Relaxed structures from a DFT study of the gas-phase oxidative addition Mo(CO)5 + SiH4 → MoH(SiH3)(CO)5

They can include metastable forms and fragments. Learned potentials proposed many of the starting structures.

A free molecule (5 C, 4 H, 1 Mo, 5 O and 1 Si atoms, singlet), relaxed in ωB97X-D3(BJ):
16
pbc="F F F"
Mo -0.261 -0.522 0.103
C -1.386 0.568 -1.261
O -2.028 1.134 -2.01
C 0.851 -1.315 -1.429
O 1.487 -1.734 -2.277
C -1.687 -1.986 -0.089
O -2.44 -2.837 -0.148
C -1.274 0.354 1.657
O -1.818 0.861 2.521
C 1.413 -0.488 1.236
O 2.348 -0.504 1.888
H 0.03 -1.931 1.068
Si 0.983 1.734 -0.26
H 2.359 1.524 -0.79
H 1.12 2.496 1.012
H 0.304 2.647 -1.22

An intermediate (5 C, 4 H, 1 Mo, 5 O and 1 Si atoms, singlet), relaxed in ωB97X-D3(BJ):
16
pbc="F F F"
Mo 0.548 -0.087 0.074
C -0.281 -1.121 -1.476
O -0.718 -1.713 -2.351
C 0.082 -1.646 1.33
O -0.182 -2.522 2.012
C 0.919 1.48 -1.204
O 1.119 2.34 -1.927
C 2.298 -0.954 -0.418
O 3.297 -1.441 -0.689
C 1.549 0.887 1.606
O 2.13 1.405 2.437
Si -2.121 0.596 0.034
H -2.718 -0.753 0.164
H -0.796 0.901 0.851
H -2.907 1.51 0.905
H -2.218 1.119 -1.348
